Relaxed structures from a DFT study of Ge on As's site at the antiphase boundary on (110) in GaAs (F-43m); after sliding sideways from the ideal structure

They can include metastable forms, forms that only their symmetry keeps from distorting, and reference structures, such as a clean host or a free molecule. Many lattices were held, and may come from another functional. Learned potentials proposed many of the starting structures, and made any amorphous part.

A periodic cell with the fault and a point defect at one site (107 As, 108 Ga and 1 Ge atoms, charge -1), relaxed in r2SCAN:
216
Lattice="0 11.3437 0 -12.0318 0 0 0 0 36.1827" pbc="T T T"
Ga -10.026 2.997 0.963
Ga -6.015 2.998 0.964
Ga -2.004 2.998 0.964
As -8.02 4.417 0.951
As -4.01 4.416 0.951
As 0.001 4.417 0.951
Ga -10.026 8.669 0.964
Ga -6.015 8.669 0.964
Ga -2.005 8.669 0.964
As -8.02 10.088 0.952
As -4.01 10.089 0.952
As 0.001 10.088 0.951
Ga -8.021 0.161 2.953
Ga -4.01 0.162 2.953
Ga 0 0.161 2.953
As -10.026 1.58 2.975
As -6.016 1.581 2.977
As -2.005 1.581 2.977
Ga -8.021 5.833 2.953
Ga -4.01 5.833 2.953
Ga 0 5.833 2.953
As -10.026 7.252 2.977
As -6.015 7.252 2.977
As -2.005 7.252 2.977
Ga -10.027 3.019 4.978
Ga -6.016 3.02 4.982
Ga -2.005 3.02 4.982
As -8.021 4.432 4.955
As -4.011 4.432 4.955
As 0 4.432 4.955
Ga -10.026 8.691 4.982
Ga -6.015 8.691 4.982
Ga -2.006 8.691 4.981
As -8.021 10.103 4.954
As -4.011 10.104 4.954
As 0 10.103 4.954
As -10.027 1.499 6.94
As -6.017 1.5 6.946
As -2.005 1.5 6.946
As -10.027 7.173 6.947
As -6.016 7.172 6.946
As -2.006 7.172 6.946
Ga -8.022 0.042 7.057
Ga -4.011 0.043 7.058
Ga 0 0.042 7.057
Ga -8.022 5.715 7.058
Ga -4.011 5.714 7.058
Ga 0 5.715 7.058
Ga -4.011 4.211 8.95
As -10.027 2.755 9.044
Ga -12.03 4.215 8.95
Ga -8.024 4.215 8.95
Ga -8.022 9.888 8.952
Ga -4.012 9.888 8.951
Ga -0.001 9.888 8.952
As -6.019 2.758 9.051
As -2.004 2.758 9.051
As -10.028 8.43 9.052
As -6.017 8.429 9.051
As -2.007 8.429 9.051
Ga -10.028 1.242 11.022
Ga -6.021 1.239 11.028
Ga -2.003 1.239 11.028
As -8.022 5.494 11.045
As -4.012 5.489 11.044
As -0.001 5.494 11.045
Ga -10.028 6.906 11.026
Ga -6.015 6.902 11.021
Ga -2.008 6.902 11.021
As -8.024 11.168 11.045
As -4.012 11.176 11.042
As 0 11.168 11.045
As -10.028 2.663 13.017
As -6.022 2.674 13.026
As -2.002 2.674 13.026
As -10.028 8.346 13.018
As -6.01 8.346 13.01
As -2.015 8.346 13.01
Ga -4.012 9.769 13.046
Ga -12.023 4.092 13.059
Ga -8.033 4.092 13.059
Ga -4.012 4.085 13.056
Ga -8.017 9.757 13.052
Ga -0.008 9.757 13.052
Ga -6.027 1.247 15.046
Ga -1.997 1.247 15.046
As -4.012 5.508 15.047
Ga -10.028 6.915 15.033
Ga -6.018 6.924 15.027
Ga -2.006 6.925 15.027
As -12.025 11.174 15.033
As -8.031 11.174 15.033
As -4.012 11.183 15.044
Ga -10.028 1.282 15.081
As -8.013 5.513 15.05
As -0.011 5.514 15.051
Ge -10.027 2.674 17.041
As -6.022 2.683 17.042
As -2.001 2.683 17.042
Ga -11.984 4.056 17.041
Ga -8.071 4.057 17.041
Ga -4.012 4.069 17.042
As -10.028 8.342 17.042
As -6.017 8.342 17.042
As -2.007 8.342 17.042
Ga -8.022 9.765 17.042
Ga -4.012 9.758 17.042
Ga -0.002 9.765 17.042
Ga -6.026 1.246 19.038
Ga -1.997 1.247 19.037
Ga -10.027 1.283 19
As -8.012 5.513 19.033
As -4.011 5.507 19.037
As -0.011 5.513 19.033
As -12.025 11.175 19.05
As -4.012 11.182 19.04
Ga -10.027 6.914 19.05
Ga -6.017 6.924 19.057
Ga -2.006 6.925 19.057
As -8.03 11.174 19.05
Ga -12.023 4.092 21.024
Ga -8.032 4.091 21.024
Ga -4.011 4.084 21.028
Ga -8.016 9.757 21.031
Ga -4.012 9.769 21.037
Ga -0.006 9.757 21.031
As -10.028 2.662 21.066
As -6.021 2.673 21.058
As -2.001 2.673 21.058
As -10.027 8.345 21.065
As -6.009 8.346 21.074
As -2.013 8.346 21.074
As -8.021 5.493 23.038
As -4.011 5.488 23.04
As -0.001 5.493 23.039
As -12.03 11.167 23.038
As -8.023 11.167 23.039
As -4.011 11.175 23.042
Ga -10.027 1.241 23.06
Ga -6.02 1.238 23.055
Ga -2.002 1.238 23.056
Ga -10.027 6.905 23.057
Ga -6.014 6.901 23.062
Ga -2.007 6.901 23.062
As -10.026 2.754 25.039
As -6.018 2.757 25.033
As -2.003 2.757 25.033
As -10.026 8.429 25.031
As -6.015 8.428 25.032
As -2.005 8.428 25.032
Ga -12.029 4.214 25.134
Ga -8.023 4.214 25.133
Ga -4.01 4.21 25.134
Ga -8.021 9.886 25.132
Ga -4.01 9.886 25.133
Ga 0 9.887 25.132
Ga -12.03 0.04 27.027
Ga -8.022 0.04 27.027
Ga -4.01 0.041 27.027
Ga -8.021 5.714 27.026
Ga -4.01 5.712 27.026
Ga 0.001 5.714 27.026
As -10.026 1.498 27.143
As -6.016 1.498 27.137
As -2.004 1.498 27.137
As -10.026 7.172 27.137
As -6.015 7.171 27.138
As -2.005 7.171 27.138
Ga -10.026 3.018 29.105
Ga -6.016 3.018 29.101
Ga -2.004 3.018 29.101
As -8.021 4.431 29.131
As -4.01 4.431 29.13
As 0.001 4.431 29.131
Ga -10.026 8.69 29.102
Ga -6.015 8.69 29.102
Ga -2.005 8.69 29.102
As -8.02 10.102 29.131
As -4.01 10.103 29.131
As 0 10.102 29.131
Ga -8.02 0.161 31.132
Ga -4.01 0.161 31.132
Ga 0.001 0.16 31.132
As -10.026 1.579 31.11
As -6.015 1.58 31.107
As -2.004 1.58 31.107
Ga -8.02 5.833 31.132
Ga -4.01 5.832 31.132
Ga 0.001 5.833 31.132
As -10.026 7.251 31.107
As -6.015 7.252 31.108
As -2.005 7.251 31.107
Ga -10.025 2.997 33.121
Ga -6.015 2.997 33.12
Ga -2.004 2.997 33.12
As -8.02 4.416 33.134
As -4.01 4.415 33.134
As 0.001 4.416 33.134
Ga -10.025 8.668 33.12
Ga -6.015 8.669 33.12
Ga -2.005 8.668 33.12
As -8.02 10.087 33.134
As -4.01 10.088 33.134
As 0.001 10.087 33.134
Ga -8.02 0.16 35.134
Ga -4.01 0.161 35.134
Ga 0.001 0.16 35.133
As -10.025 1.58 35.134
As -6.015 1.581 35.134
As -2.004 1.581 35.134
Ga -8.02 5.833 35.133
Ga -4.01 5.832 35.133
Ga 0.001 5.833 35.133
As -10.025 7.253 35.134
As -6.015 7.253 35.134
As -2.004 7.253 35.134
